Relaxed structures from a DFT study of these cases:
- an O vacancy with added H near the interface of amorphous Al2O3 on bixbyite In2O3(001)
- an O vacancy near the interface of amorphous Al2O3 on bixbyite In2O3(001)

They can include metastable forms and reference structures, such as a clean host or a free molecule. Learned potentials proposed many of the starting structures, and made any amorphous part.

A periodic cell (Al44HIn48O137, charge +2, net moment 1 μB), relaxed in HSE06:
230
Lattice="10.1571 0 0 0 10.1571 0 0 0 26.5713" pbc="T T T"
O 1.572 1.084 0.001
O 9.58 3.167 -0.002
O 6.491 3.939 0.208
O 1.955 4.505 0.21
O 3.858 9.428 0.345
In 2.662 7.719 0.879
In 0.077 4.949 0.961
In 0.202 9.777 1.05
In 7.876 2.643 1.121
In 7.578 7.705 1.106
In 5.272 0.53 1.228
In 2.71 2.784 1.185
In 5.285 5.371 1.175
O 9.302 1.187 2.093
O 1.15 6.375 2.13
O 6.3 9.058 2.117
O 4.179 4.017 2.29
O 3.972 6.753 2.285
O 1.697 9.097 2.401
O 3.66 1.3 2.548
O 8.778 4.102 2.47
O 6.748 6.293 2.492
O 9.046 8.607 2.462
O 6.495 1.683 2.638
O 1.415 3.562 2.688
In 7.814 0.071 3.285
In 2.617 5.218 3.254
In 9.976 2.632 3.609
In 0.462 7.716 3.61
In 5.492 7.739 3.596
In 4.915 2.62 3.735
In 2.651 0.082 3.93
In 7.813 5.213 3.979
O 8.745 1.22 4.839
O 1.308 1.619 4.782
O 6.437 3.675 4.798
O 9.104 6.774 4.811
O 4.001 8.679 4.751
O 1.745 6.306 4.871
O 6.768 9.191 4.851
O 3.642 4.067 4.995
O 6.323 6.461 5.195
O 1.237 9.06 5.196
O 4.076 1.3 5.287
O 9.214 4 5.266
In 2.582 2.614 6.11
In 7.783 2.613 6.128
In 5.198 4.964 6.079
In 0.133 0.443 6.195
In 0.172 5.556 6.189
In 2.657 7.749 6.183
In 7.754 7.803 6.174
In 5.212 9.944 6.194
H 7.569 5.06 7.011
O 6.314 1.443 7.188
O 1.41 4.043 7.225
O 9.156 9.106 7.184
O 4.054 6.281 7.25
O 6.94 4.384 7.359
O 8.68 6.304 7.542
O 3.626 9.132 7.538
O 1.709 1.272 7.558
O 9.108 1.728 7.615
O 1.267 6.835 7.623
O 6.393 8.776 7.616
In 7.745 0.177 8.417
In 2.546 5.386 8.527
In 5.525 2.627 8.843
In 0.49 2.697 8.767
In 4.864 7.807 8.777
In 9.918 7.816 8.779
In 2.646 0.143 9.097
In 7.801 5.311 9.251
O 6.768 1.279 9.947
O 3.95 1.751 9.906
O 9.112 3.685 9.876
O 6.408 6.853 9.87
O 1.317 8.763 9.886
O 8.709 9.228 9.937
O 1.688 4.148 9.985
O 3.619 6.444 9.982
O 6.346 4.072 10.208
O 1.234 1.378 10.336
O 4.075 9.189 10.311
O 9.217 6.476 10.36
In 7.791 2.714 11.296
In 5.233 5.63 11.311
In 7.71 7.84 11.336
In 2.677 7.871 11.35
In 0.109 10.022 11.325
In 5.156 0.542 11.375
In 2.651 2.696 11.378
In 0.141 4.902 11.363
O 4.121 4.064 12.155
O 6.273 9.167 12.248
O 9.163 1.398 12.377
O 1.236 6.461 12.371
O 6.395 1.852 12.606
O 8.736 4.142 12.641
O 6.8 6.367 12.599
O 9.091 8.804 12.649
O 4.03 6.899 12.694
O 1.675 9.241 12.654
O 3.611 1.339 12.835
O 1.345 3.677 12.761
In 2.729 5.304 13.421
In 7.655 0.168 13.457
In 0.389 7.779 13.826
In 4.921 2.771 13.866
In 9.981 2.753 13.955
In 5.497 7.761 13.973
In 7.873 5.329 14.183
In 2.536 0.105 14.309
O 3.844 4.284 14.82
O 8.919 7 14.875
O 6.981 8.964 14.87
O 4.159 9.104 14.98
O 1.055 1.464 15.1
O 6.721 3.596 15.082
O 8.672 1.155 15.192
O 5.815 1.276 15.164
O 6.106 6.153 15.258
O 2.155 6.315 15.266
O 9.36 4.194 15.358
O 1.09 8.971 15.409
Al 7.254 2.032 15.799
Al 8.002 8.094 15.945
Al 4.772 0.203 16.066
Al 10.141 0.203 16.107
O 3.337 1.217 16.259
Al 6.025 4.743 16.27
Al 3.095 4.955 16.312
O 1.629 3.914 16.448
Al 1.727 7.29 16.717
Al 1.911 2.133 16.771
Al 0.068 4.782 16.771
O 9.131 9.079 16.912
O 4.636 4.094 17.152
O 0.164 6.513 17.236
O 7.046 7.628 17.342
O 7.475 4.885 17.387
O 0.624 1.105 17.548
O 5.633 9.984 17.521
O 7.321 2.103 17.555
O 3.016 6.211 17.624
O 1.443 8.549 17.985
Al 9.84 8.14 18.339
Al 8.016 3.497 18.442
O 9.787 3.968 18.382
Al 7.478 6.32 18.397
O 2.424 2.819 18.521
Al 5.87 8.422 18.48
Al 4.149 3.232 18.611
Al 6.518 0.871 18.714
O 4.182 8.199 18.931
O 5.969 6.512 19.247
Al 0.732 0.715 19.291
Al 3.776 6.408 19.324
Al 2.582 8.755 19.298
O 4.994 1.824 19.383
O 8.787 6.973 19.425
Al 1.097 3.587 19.483
O 6.829 9.431 19.56
O 9.732 9.523 19.614
O 6.902 3.927 19.713
O 4.21 4.586 19.718
O 2.426 0.276 19.778
O 7.696 1.463 20.028
O 2.194 7.258 20.126
O 0.27 2.18 20.211
O 1.824 4.721 20.633
Al 5.903 5.291 20.609
Al 8.219 9.869 20.651
Al 3.93 1.012 20.779
Al 6.494 2.573 20.923
O 4.374 6.35 21.198
Al 8.506 6.827 21.235
O 3.088 2.43 21.535
Al 3.625 4.218 21.504
Al 1.562 6.309 21.455
Al 9.312 2.284 21.647
O 5.544 1.22 21.736
O 7.261 5.721 21.695
O 5.442 3.936 21.792
O 7.852 8.408 21.785
O 3.733 9.487 21.778
O 10.006 6.173 21.95
O 9.154 0.544 22.033
O 7.784 2.983 22.093
Al 4 7.726 22.217
O 0.216 3.393 22.585
O 2.364 7.295 22.757
Al 1.896 2.803 22.926
O 1.473 0.936 22.959
Al 6.911 4.232 23.077
O 2.803 4.459 23.085
Al 2.926 10.145 23.195
Al 6.917 8.318 23.334
Al 10.15 0.047 23.4
Al 9.955 4.983 23.359
Al 5.707 1.188 23.481
O 5.209 7.746 23.523
O 0.118 8.538 23.935
O 6.875 10.026 23.989
O 4.088 0.909 24.134
O 8.422 4.711 24.118
O 6.156 2.724 24.177
O 6.103 5.381 24.166
O 7.943 7.408 24.415
O 0.884 5.835 24.507
Al 1.753 7.632 24.472
O 2.508 9.286 24.623
O 1.693 3 24.704
O 9.477 1 24.796
Al 4.848 6.368 24.905
Al 2.412 4.761 25.03
Al 7.498 5.832 25.2
Al 7.906 0.319 25.379
O 3.147 6.786 25.375
Al 9.453 7.773 25.376
Al 0.454 2.168 25.608
Al 5.31 3.221 25.63
O 4.204 4.606 25.576
Al 3.207 0.418 25.741
O 6.06 6.724 26.288
O 0.874 8.037 26.316
O 8.607 9.121 26.319
O 4.217 1.957 26.45
O 6.933 1.13 26.535
O 8.798 6.323 26.499

A periodic cell (Al44HIn48O137, charge +1), relaxed in HSE06:
230
Lattice="10.1571 0 0 0 10.1571 0 0 0 26.5713" pbc="T T T"
O 1.573 1.092 0.004
O 9.578 3.175 0.006
O 6.489 3.944 0.215
O 1.952 4.493 0.204
O 3.862 9.433 0.354
In 2.662 7.725 0.91
In 0.093 4.941 1.006
In 7.88 2.65 1.144
In 7.596 7.716 1.13
In 0.208 9.794 1.076
In 5.274 0.535 1.249
In 2.715 2.792 1.208
In 5.309 5.383 1.207
O 9.31 1.203 2.116
O 1.18 6.389 2.136
O 6.31 9.066 2.126
O 4.185 4.022 2.289
O 3.989 6.759 2.301
O 1.71 9.117 2.416
O 8.778 4.114 2.482
O 6.768 6.302 2.503
O 9.062 8.625 2.472
O 3.66 1.316 2.557
O 6.494 1.69 2.645
O 1.403 3.591 2.691
In 7.823 0.091 3.322
In 2.642 5.22 3.3
In 0.477 7.727 3.63
In 5.508 7.741 3.622
In 9.978 2.654 3.659
In 4.922 2.639 3.761
In 2.656 0.112 3.965
In 7.814 5.215 4.014
O 1.333 1.662 4.821
O 6.458 3.678 4.801
O 9.111 6.785 4.803
O 4.005 8.687 4.754
O 8.738 1.258 4.868
O 1.739 6.319 4.881
O 6.782 9.173 4.85
O 3.68 4.1 5.003
O 6.327 6.453 5.205
O 1.245 9.083 5.204
O 4.087 1.307 5.29
O 9.213 4.012 5.276
In 0.135 0.471 6.208
In 2.64 2.651 6.174
In 7.767 2.679 6.212
In 5.267 4.939 6.161
In 0.15 5.567 6.212
In 2.665 7.753 6.194
In 7.757 7.775 6.194
In 5.227 9.933 6.197
O 6.329 1.351 7.175
O 1.361 4.054 7.221
O 4.061 6.301 7.24
O 9.163 9.115 7.176
O 6.689 4.121 7.546
O 8.713 6.337 7.546
O 3.632 9.143 7.539
O 1.72 1.28 7.574
O 9.116 1.731 7.632
O 1.292 6.838 7.629
O 6.396 8.732 7.616
H 4.044 3.454 7.737
In 7.741 0.163 8.4
In 2.569 5.351 8.494
In 0.493 2.697 8.769
In 5.574 2.68 8.784
In 4.858 7.788 8.766
In 9.914 7.795 8.771
In 2.666 0.151 9.1
In 7.744 5.251 9.089
O 6.399 6.824 9.845
O 6.785 1.295 9.928
O 4 1.756 9.906
O 9.108 3.68 9.856
O 1.315 8.76 9.883
O 8.708 9.22 9.929
O 1.698 4.141 9.978
O 3.615 6.416 9.976
O 1.252 1.371 10.341
O 6.353 4.07 10.286
O 9.175 6.44 10.323
O 4.077 9.175 10.308
In 5.182 0.55 11.33
In 7.783 2.729 11.282
In 0.121 4.901 11.322
In 5.248 5.619 11.302
In 7.715 7.805 11.292
In 2.676 7.856 11.328
In 0.109 10.013 11.304
In 2.668 2.693 11.358
O 4.118 4.061 12.165
O 6.282 9.159 12.218
O 9.17 1.392 12.367
O 1.228 6.452 12.354
O 6.407 1.837 12.611
O 8.746 4.138 12.645
O 6.797 6.379 12.609
O 9.09 8.787 12.629
O 1.347 3.673 12.744
O 4.025 6.894 12.686
O 1.674 9.226 12.652
O 3.615 1.335 12.835
In 7.666 0.156 13.424
In 2.725 5.294 13.403
In 4.922 2.768 13.848
In 0.389 7.774 13.804
In 9.985 2.753 13.932
In 5.505 7.765 13.943
In 7.878 5.33 14.173
In 2.543 0.1 14.288
O 3.858 4.298 14.819
O 8.923 7.001 14.875
O 6.98 8.974 14.857
O 4.162 9.101 14.977
O 1.057 1.453 15.092
O 6.726 3.599 15.074
O 8.673 1.149 15.186
O 5.803 1.29 15.175
O 6.115 6.167 15.26
O 2.142 6.307 15.256
O 9.365 4.188 15.356
O 1.098 8.949 15.414
Al 7.256 2.031 15.787
Al 7.995 8.095 15.932
Al 4.769 0.204 16.062
Al 10.14 0.201 16.096
O 3.332 1.209 16.272
Al 6.014 4.745 16.25
Al 3.092 4.967 16.301
O 1.634 3.913 16.448
Al 1.716 7.315 16.687
Al 1.908 2.129 16.762
Al 0.074 4.788 16.759
O 9.129 9.078 16.904
O 4.634 4.1 17.152
O 0.165 6.518 17.233
O 7.045 7.639 17.341
O 7.465 4.89 17.38
O 0.618 1.105 17.542
O 5.631 9.988 17.521
O 7.325 2.103 17.55
O 3.016 6.226 17.611
O 1.438 8.553 17.986
Al 9.837 8.138 18.33
Al 8.011 3.506 18.427
O 9.784 3.974 18.373
Al 7.472 6.325 18.388
O 2.42 2.817 18.521
Al 5.868 8.428 18.477
Al 4.144 3.233 18.604
Al 6.519 0.875 18.71
O 4.18 8.206 18.933
O 5.965 6.514 19.242
Al 0.729 0.715 19.283
Al 3.773 6.412 19.315
Al 2.577 8.754 19.297
O 4.994 1.828 19.383
O 8.782 6.973 19.421
Al 1.091 3.589 19.474
O 6.826 9.434 19.561
O 9.727 9.524 19.61
O 6.903 3.928 19.709
O 4.207 4.589 19.713
O 2.422 0.275 19.778
O 7.693 1.463 20.032
O 2.193 7.259 20.128
O 0.265 2.18 20.203
O 1.818 4.724 20.62
Al 5.902 5.295 20.607
Al 8.218 9.87 20.651
Al 3.929 1.012 20.78
Al 6.491 2.577 20.922
O 4.374 6.355 21.195
Al 8.508 6.829 21.233
O 3.086 2.431 21.53
Al 3.622 4.218 21.495
Al 1.57 6.307 21.462
Al 9.306 2.286 21.64
O 5.543 1.226 21.74
O 7.263 5.722 21.688
O 5.439 3.941 21.789
O 7.853 8.409 21.787
O 3.734 9.492 21.78
O 10.009 6.177 21.949
O 9.155 0.546 22.033
O 7.779 2.986 22.094
Al 4.003 7.73 22.221
O 0.21 3.398 22.573
O 2.367 7.303 22.762
Al 1.889 2.807 22.918
O 1.475 0.939 22.955
Al 6.912 4.235 23.083
O 2.785 4.469 23.063
Al 2.93 10.151 23.201
Al 6.92 8.324 23.343
Al 10.15 0.055 23.406
Al 9.958 4.987 23.362
Al 5.71 1.194 23.486
O 5.214 7.753 23.522
O 0.121 8.547 23.943
O 6.881 10.034 23.994
O 4.091 0.916 24.136
O 8.425 4.718 24.12
O 6.157 2.732 24.18
O 6.113 5.395 24.165
O 7.95 7.418 24.422
O 0.89 5.838 24.503
Al 1.758 7.639 24.487
O 2.514 9.293 24.628
O 1.685 3.006 24.692
O 9.479 1.014 24.796
Al 4.848 6.357 24.919
Al 2.408 4.763 25.032
Al 7.503 5.842 25.211
Al 7.911 0.331 25.39
O 3.15 6.788 25.382
Al 9.458 7.785 25.392
O 4.2 4.6 25.545
Al 0.456 2.181 25.618
Al 5.31 3.221 25.641
Al 3.21 0.424 25.753
O 6.063 6.72 26.294
O 0.884 8.045 26.319
O 8.615 9.135 26.327
O 6.933 1.145 26.539
O 4.217 1.959 26.455
O 8.805 6.334 26.508

A periodic cell (Al44HIn48O137, charge +2, net moment 1 μB), relaxed in HSE06:
230
Lattice="10.1571 0 0 0 10.1571 0 0 0 26.5713" pbc="T T T"
O 6.507 3.948 0.196
O 1.961 4.576 0.285
O 3.879 9.464 0.312
In 2.687 7.798 0.821
In 0.02 4.962 0.951
In 0.176 9.809 1.028
In 7.876 2.644 1.134
In 7.53 7.73 1.087
In 5.272 0.555 1.235
In 2.695 2.751 1.178
In 5.291 5.366 1.155
O 9.293 1.197 2.099
O 6.259 9.062 2.124
O 1.022 6.38 2.219
O 3.936 6.761 2.197
O 4.189 4.01 2.299
O 8.985 8.649 2.436
O 1.678 9.111 2.371
O 3.66 1.299 2.543
O 8.783 4.099 2.471
O 6.739 6.292 2.488
O 6.483 1.698 2.64
O 1.424 3.505 2.697
In 2.582 5.228 3.009
In 7.777 0.096 3.312
In 9.975 2.612 3.65
In 5.512 7.711 3.618
In 0.358 7.803 3.567
In 4.908 2.626 3.776
In 2.674 0.05 3.925
In 7.819 5.186 3.996
O 3.993 8.619 4.741
O 1.319 1.549 4.797
O 6.464 3.652 4.801
O 9.195 6.729 4.824
O 6.784 9.132 4.846
O 8.733 1.214 4.859
O 2.001 5.975 5.002
O 3.688 4.036 5.141
O 6.371 6.418 5.196
O 1.242 8.943 5.166
O 4.088 1.237 5.261
O 9.21 3.962 5.272
H 2.613 5.262 5.34
In 0.12 0.406 6.201
In 2.609 2.532 6.161
In 7.761 2.629 6.212
In 5.314 4.921 6.191
In 2.687 7.749 6.24
In 7.769 7.742 6.204
In 5.244 9.901 6.206
In 0.097 5.482 6.287
O 6.33 1.319 7.186
O 1.394 3.997 7.234
O 4.067 6.279 7.249
O 9.176 9.064 7.174
O 3.654 9.129 7.545
O 1.699 1.204 7.562
O 9.118 1.69 7.626
O 6.674 4.072 7.582
O 8.695 6.295 7.561
O 1.283 6.795 7.599
O 6.412 8.701 7.619
In 7.754 0.128 8.419
In 2.575 5.343 8.533
In 5.64 2.639 8.846
In 0.492 2.658 8.786
In 4.881 7.778 8.798
In 9.929 7.77 8.795
In 2.68 0.135 9.114
In 7.751 5.229 9.136
O 4.005 1.779 9.861
O 9.118 3.654 9.864
O 6.415 6.809 9.866
O 1.337 8.734 9.881
O 8.732 9.195 9.934
O 6.817 1.256 9.959
O 1.695 4.124 9.989
O 3.627 6.423 9.99
O 1.275 1.351 10.342
O 6.385 4.053 10.332
O 9.192 6.42 10.331
O 4.093 9.183 10.317
In 7.816 2.711 11.32
In 0.136 4.888 11.345
In 5.264 5.61 11.331
In 7.732 7.792 11.319
In 0.127 9.998 11.321
In 5.194 0.539 11.36
In 2.682 2.69 11.368
In 2.692 7.851 11.352
O 4.129 4.053 12.173
O 6.299 9.146 12.231
O 9.195 1.379 12.38
O 1.242 6.446 12.362
O 6.421 1.826 12.624
O 6.817 6.367 12.625
O 9.11 8.775 12.64
O 8.767 4.13 12.664
O 4.042 6.887 12.699
O 1.69 9.223 12.66
O 3.633 1.327 12.823
O 1.363 3.663 12.756
In 7.684 0.147 13.44
In 2.735 5.289 13.415
In 0.407 7.76 13.825
In 4.936 2.767 13.861
In 10.002 2.751 13.955
In 5.516 7.761 13.963
In 7.893 5.326 14.193
In 2.553 0.099 14.299
O 3.869 4.297 14.827
O 8.935 7 14.889
O 6.992 8.973 14.87
O 4.173 9.105 14.983
O 1.073 1.451 15.102
O 6.736 3.6 15.08
O 8.687 1.151 15.193
O 5.816 1.291 15.18
O 6.125 6.167 15.27
O 2.143 6.311 15.257
O 9.377 4.188 15.372
O 1.112 8.949 15.423
Al 7.269 2.033 15.794
Al 8.008 8.096 15.943
Al 4.78 0.209 16.067
Al 10.153 0.201 16.108
O 3.345 1.215 16.275
Al 6.024 4.745 16.259
Al 3.104 4.971 16.307
O 1.647 3.918 16.458
Al 1.728 7.325 16.691
Al 1.921 2.133 16.772
Al 0.088 4.794 16.772
O 9.14 9.08 16.913
O 4.643 4.105 17.159
O 0.181 6.525 17.246
O 7.052 7.643 17.348
O 7.476 4.893 17.384
O 0.627 1.113 17.55
O 5.641 9.996 17.524
O 7.336 2.109 17.555
O 3.034 6.239 17.608
O 1.449 8.566 17.987
Al 9.85 8.139 18.335
Al 8.025 3.511 18.432
O 9.797 3.98 18.386
Al 7.475 6.327 18.391
O 2.43 2.82 18.533
Al 5.878 8.439 18.476
Al 4.153 3.24 18.608
Al 6.53 0.881 18.71
O 4.194 8.217 18.941
O 5.964 6.514 19.244
Al 0.736 0.72 19.288
Al 3.796 6.42 19.307
Al 2.589 8.765 19.294
O 5.004 1.838 19.387
O 8.785 6.975 19.425
Al 1.102 3.591 19.483
O 6.836 9.441 19.562
O 9.739 9.526 19.619
O 6.914 3.935 19.713
O 4.21 4.593 19.72
O 2.431 0.284 19.785
O 7.705 1.468 20.032
O 2.205 7.264 20.116
O 0.277 2.185 20.217
O 1.823 4.723 20.644
Al 5.904 5.293 20.604
Al 8.227 9.877 20.647
Al 3.932 1.029 20.774
Al 6.501 2.579 20.916
O 4.377 6.352 21.201
Al 8.504 6.834 21.23
Al 1.559 6.319 21.436
Al 3.627 4.234 21.508
Al 9.32 2.295 21.647
O 3.092 2.44 21.554
O 5.548 1.227 21.732
O 7.258 5.73 21.699
O 5.447 3.941 21.79
O 7.856 8.416 21.785
O 3.733 9.496 21.78
O 10.006 6.183 21.949
O 9.16 0.553 22.035
O 7.79 2.991 22.093
Al 3.996 7.734 22.206
O 0.221 3.401 22.603
O 2.356 7.305 22.743
Al 1.909 2.832 22.95
O 1.472 0.964 22.998
Al 6.912 4.243 23.065
O 2.817 4.476 23.103
Al 2.924 0.002 23.186
Al 6.915 8.326 23.326
Al 10.147 0.061 23.404
Al 9.955 4.997 23.359
Al 5.706 1.2 23.472
O 5.206 7.751 23.518
O 0.119 8.552 23.94
O 6.867 10.033 23.986
O 4.083 0.929 24.122
O 8.421 4.723 24.116
O 6.157 2.73 24.175
O 6.094 5.376 24.169
O 7.941 7.414 24.408
Al 1.745 7.644 24.445
O 0.87 5.858 24.52
O 2.515 9.291 24.616
O 1.694 3.051 24.739
O 9.468 1.011 24.799
Al 4.848 6.385 24.889
Al 2.41 4.807 25.068
Al 7.492 5.839 25.192
Al 7.894 0.332 25.373
O 3.137 6.791 25.351
Al 9.448 7.777 25.374
Al 0.444 2.184 25.593
Al 5.314 3.239 25.623
O 4.204 4.627 25.612
Al 3.215 0.447 25.716
O 6.055 6.742 26.275
O 0.868 8.049 26.328
O 8.597 9.129 26.306
O 4.214 1.978 26.439
O 6.931 1.139 26.539
O 8.782 6.339 26.499
O 1.57 1.098 26.554
O 9.575 3.175 26.563

A periodic cell (Al44HIn48O137, net moment 1 μB), relaxed in HSE06:
230
Lattice="10.1571 0 0 0 10.1571 0 0 0 26.5713" pbc="T T T"
O 6.487 3.951 0.199
O 1.949 4.482 0.191
O 3.866 9.431 0.341
In 2.66 7.726 0.917
In 0.099 4.934 1.021
In 7.879 2.653 1.142
In 7.606 7.718 1.134
In 0.209 9.799 1.077
In 5.274 0.533 1.249
In 2.719 2.794 1.212
In 5.325 5.388 1.222
O 9.31 1.209 2.105
O 1.188 6.395 2.127
O 6.314 9.067 2.117
O 4.19 4.02 2.281
O 3.996 6.759 2.293
O 1.714 9.12 2.402
O 3.662 1.317 2.547
O 8.776 4.116 2.473
O 6.779 6.306 2.499
O 9.069 8.629 2.462
O 6.496 1.694 2.632
O 1.399 3.603 2.677
In 7.827 0.095 3.325
In 2.65 5.223 3.308
In 0.48 7.728 3.632
In 5.51 7.748 3.627
In 9.981 2.657 3.663
In 4.928 2.64 3.764
In 2.659 0.115 3.965
In 7.82 5.218 4.019
O 1.339 1.667 4.814
O 6.463 3.68 4.798
O 9.114 6.787 4.799
O 4.003 8.693 4.75
O 6.782 9.179 4.846
O 8.741 1.26 4.865
O 1.741 6.321 4.877
O 3.685 4.102 4.996
O 6.33 6.458 5.199
O 1.245 9.085 5.196
O 4.091 1.312 5.285
O 9.22 4.012 5.271
In 0.139 0.471 6.21
In 2.646 2.653 6.177
In 7.769 2.682 6.215
In 5.27 4.946 6.16
In 0.153 5.567 6.215
In 2.666 7.756 6.195
In 7.762 7.778 6.196
In 5.228 9.938 6.201
O 6.329 1.354 7.18
O 1.369 4.057 7.227
O 4.063 6.299 7.248
O 9.166 9.117 7.182
O 6.689 4.124 7.546
O 8.717 6.335 7.547
O 3.636 9.146 7.543
O 1.723 1.282 7.575
O 9.115 1.734 7.634
O 1.296 6.844 7.631
O 6.4 8.734 7.619
H 4.05 3.432 7.739
In 7.744 0.165 8.402
In 2.566 5.359 8.502
In 0.494 2.697 8.768
In 5.57 2.681 8.78
In 4.864 7.787 8.765
In 9.917 7.797 8.773
In 2.667 0.15 9.1
In 7.746 5.25 9.087
O 6.786 1.294 9.936
O 4.004 1.754 9.919
O 9.111 3.681 9.864
O 6.403 6.824 9.852
O 1.317 8.76 9.896
O 8.709 9.224 9.941
O 1.703 4.141 9.99
O 3.621 6.412 9.989
O 1.255 1.373 10.35
O 6.353 4.067 10.292
O 9.177 6.442 10.332
O 4.079 9.174 10.317
In 5.189 0.547 11.326
In 7.785 2.727 11.28
In 0.124 4.903 11.321
In 5.25 5.618 11.3
In 7.717 7.804 11.29
In 2.678 7.855 11.329
In 0.109 10.014 11.303
In 2.67 2.692 11.36
O 4.123 4.059 12.178
O 6.281 9.156 12.23
O 9.175 1.393 12.38
O 1.229 6.449 12.367
O 6.414 1.834 12.62
O 6.798 6.38 12.619
O 9.088 8.789 12.642
O 8.75 4.136 12.654
O 4.025 6.895 12.698
O 1.67 9.223 12.666
O 3.617 1.335 12.848
O 1.356 3.673 12.76
In 7.67 0.154 13.423
In 2.731 5.294 13.405
In 4.925 2.771 13.842
In 0.386 7.774 13.803
In 9.989 2.753 13.93
In 5.509 7.769 13.938
In 7.881 5.332 14.171
In 2.546 0.097 14.286
O 3.876 4.312 14.831
O 8.925 7 14.888
O 6.977 8.982 14.868
O 4.159 9.1 14.991
O 1.06 1.446 15.101
O 6.729 3.601 15.077
O 8.675 1.144 15.2
O 5.798 1.297 15.187
O 6.122 6.178 15.27
O 2.139 6.301 15.266
O 9.366 4.184 15.365
O 1.104 8.935 15.432
Al 7.258 2.032 15.788
Al 7.989 8.094 15.935
Al 4.767 0.207 16.067
Al 10.138 0.197 16.099
Al 6.003 4.746 16.241
O 3.334 1.21 16.292
Al 3.091 4.975 16.304
O 1.638 3.913 16.456
Al 1.711 7.332 16.678
Al 1.905 2.125 16.764
Al 0.079 4.792 16.758
O 9.127 9.073 16.91
O 4.634 4.101 17.16
O 0.168 6.52 17.241
O 7.042 7.645 17.349
O 7.456 4.892 17.38
O 0.614 1.102 17.546
O 5.628 9.989 17.527
O 7.325 2.102 17.553
O 3.019 6.235 17.614
O 1.435 8.554 17.999
Al 9.835 8.13 18.332
Al 8.007 3.512 18.42
O 9.779 3.974 18.371
Al 7.463 6.325 18.388
O 2.417 2.809 18.525
Al 5.862 8.431 18.48
Al 4.139 3.229 18.602
Al 6.52 0.875 18.712
O 4.178 8.21 18.944
O 5.956 6.512 19.242
Al 0.726 0.707 19.283
Al 3.772 6.412 19.315
Al 2.572 8.749 19.309
O 4.993 1.827 19.386
O 8.776 6.968 19.421
Al 1.083 3.583 19.466
O 6.821 9.434 19.566
O 9.723 9.518 19.614
O 6.9 3.924 19.707
O 4.203 4.585 19.712
O 2.418 0.272 19.783
O 7.692 1.458 20.037
O 2.193 7.252 20.137
O 0.258 2.175 20.198
O 1.811 4.72 20.603
Al 5.899 5.292 20.606
Al 8.215 9.864 20.654
Al 3.927 1.008 20.78
Al 6.484 2.575 20.919
O 4.372 6.352 21.195
Al 8.509 6.824 21.233
O 3.084 2.429 21.525
Al 3.617 4.214 21.483
Al 1.576 6.291 21.474
Al 9.294 2.28 21.63
O 5.54 1.222 21.738
O 7.263 5.716 21.681
O 5.433 3.938 21.785
O 7.852 8.404 21.785
O 3.731 9.491 21.776
O 10.009 6.17 21.946
O 9.151 0.543 22.03
O 7.771 2.981 22.091
Al 4 7.728 22.222
O 0.198 3.395 22.559
O 2.364 7.308 22.763
O 1.472 0.938 22.942
Al 1.877 2.809 22.903
O 2.758 4.484 23.032
Al 6.909 4.229 23.086
Al 2.926 10.151 23.197
Al 6.919 8.321 23.343
Al 10.149 0.055 23.404
Al 9.952 4.981 23.361
Al 5.71 1.191 23.485
O 5.213 7.756 23.516
O 0.116 8.547 23.933
O 6.884 10.034 23.988
O 4.09 0.915 24.128
O 8.42 4.712 24.117
O 6.154 2.733 24.172
O 6.113 5.4 24.151
O 7.95 7.412 24.414
O 0.884 5.836 24.495
Al 1.754 7.642 24.494
O 2.511 9.297 24.623
O 1.678 3.01 24.672
O 9.479 1.02 24.787
Al 4.842 6.342 24.918
Al 2.4 4.768 25.027
Al 7.497 5.839 25.214
Al 7.913 0.335 25.387
O 3.146 6.779 25.37
Al 9.455 7.782 25.388
O 4.192 4.588 25.505
Al 0.458 2.187 25.614
Al 5.305 3.218 25.637
Al 3.21 0.426 25.751
O 6.058 6.712 26.284
O 0.888 8.037 26.299
O 8.617 9.137 26.316
O 4.216 1.959 26.446
O 6.928 1.153 26.524
O 8.803 6.335 26.501
O 1.576 1.095 26.56
O 9.574 3.18 26.565
